Relaxed structures: BiOI on GaS

In the stack, the two sheets are strained by up to about 3% to share a cell.

The stack (Bi20Ga30I20O20S30), relaxed in r2SCAN+rVV10:
120
Lattice="12.7464 0 0 -0.2506 12.744 0 0 0 28.3543" pbc="T T F"
S 7.363 0.28 6.992
S 3.946 1.131 6.984
S 0.533 1.978 6.984
S 9.862 2.828 6.99
S 6.444 3.679 6.982
S 3.031 4.525 6.983
S 12.36 5.375 6.99
S 8.944 6.227 6.982
S 5.53 7.075 6.982
S 2.114 7.927 6.988
S 11.443 8.778 6.979
S 8.029 9.625 6.981
S 4.612 10.475 6.99
S 1.194 11.326 6.985
S 10.529 12.173 6.985
Ga 12.74 0.007 8.083
Ga 9.329 0.852 8.085
Ga 5.905 1.71 8.081
Ga 2.493 2.554 8.084
Ga 11.828 3.399 8.085
Ga 8.403 4.257 8.079
Ga 4.992 5.103 8.081
Ga 1.581 5.95 8.08
Ga 10.904 6.809 8.075
Ga 7.492 7.653 8.079
Ga 4.08 8.497 8.081
Ga 0.654 9.353 8.078
Ga 9.99 10.199 8.082
Ga 6.578 11.046 8.084
Ga 3.154 11.905 8.08
Ga 12.74 0.007 10.52
Ga 9.331 0.85 10.524
Ga 5.904 1.711 10.522
Ga 2.494 2.552 10.524
Ga 11.83 3.395 10.523
Ga 8.401 4.254 10.516
Ga 4.994 5.101 10.514
Ga 1.586 5.951 10.51
Ga 10.908 6.816 10.503
Ga 7.495 7.655 10.508
Ga 4.082 8.494 10.513
Ga 0.652 9.35 10.514
Ga 9.99 10.196 10.519
Ga 6.579 11.043 10.52
Ga 3.151 11.907 10.517
S 7.364 0.275 11.612
S 3.948 1.128 11.626
S 0.537 1.975 11.63
S 9.862 2.831 11.622
S 6.444 3.683 11.622
S 3.032 4.532 11.609
S 12.363 5.386 11.589
S 8.953 6.231 11.589
S 5.542 7.071 11.599
S 2.12 7.924 11.604
S 11.445 8.773 11.619
S 8.027 9.618 11.617
S 4.606 10.47 11.604
S 1.191 11.317 11.607
S 10.53 12.163 11.614
I 11.135 0.814 15.22
I 7.286 2.081 15.217
I 3.438 3.345 15.225
I 12.331 4.617 15.238
I 8.471 5.898 15.243
I 4.618 7.181 15.232
I 0.777 8.457 15.219
I 9.687 9.73 15.216
I 5.845 11.006 15.221
I 1.993 12.284 15.224
Bi 4.756 0.809 17.065
Bi 0.909 2.082 17.066
Bi 9.809 3.353 17.067
Bi 5.962 4.628 17.068
Bi 2.113 5.904 17.069
Bi 11.009 7.181 17.07
Bi 7.159 8.455 17.069
Bi 3.309 9.727 17.068
Bi 12.205 11.001 17.066
Bi 8.354 12.277 17.065
O 0.311 0.169 18.283
O 6.687 0.169 18.267
O 2.838 1.443 18.267
O 9.209 1.444 18.283
O 5.361 2.718 18.283
O 11.733 2.718 18.268
O 1.512 3.992 18.283
O 7.883 3.992 18.268
O 4.034 5.268 18.266
O 10.408 5.267 18.284
O 0.186 6.543 18.266
O 6.558 6.542 18.283
O 2.709 7.817 18.283
O 9.084 7.818 18.266
O 5.235 9.091 18.265
O 11.607 9.09 18.282
O 1.386 10.364 18.265
O 7.759 10.363 18.282
O 3.91 11.638 18.282
O 10.285 11.638 18.266
Bi 11.133 0.806 19.482
Bi 7.283 2.081 19.482
Bi 3.434 3.355 19.482
Bi 12.332 4.63 19.482
Bi 8.483 5.904 19.482
Bi 4.635 7.178 19.483
Bi 0.786 8.453 19.483
Bi 9.682 9.729 19.483
Bi 5.833 11.004 19.482
Bi 1.984 12.277 19.482
I 4.759 0.807 21.329
I 0.91 2.081 21.329
I 9.808 3.356 21.329
I 5.959 4.631 21.329
I 2.11 5.905 21.329
I 11.007 7.179 21.329
I 7.158 8.453 21.329
I 3.309 9.728 21.329
I 12.207 11.002 21.329
I 8.358 12.276 21.329
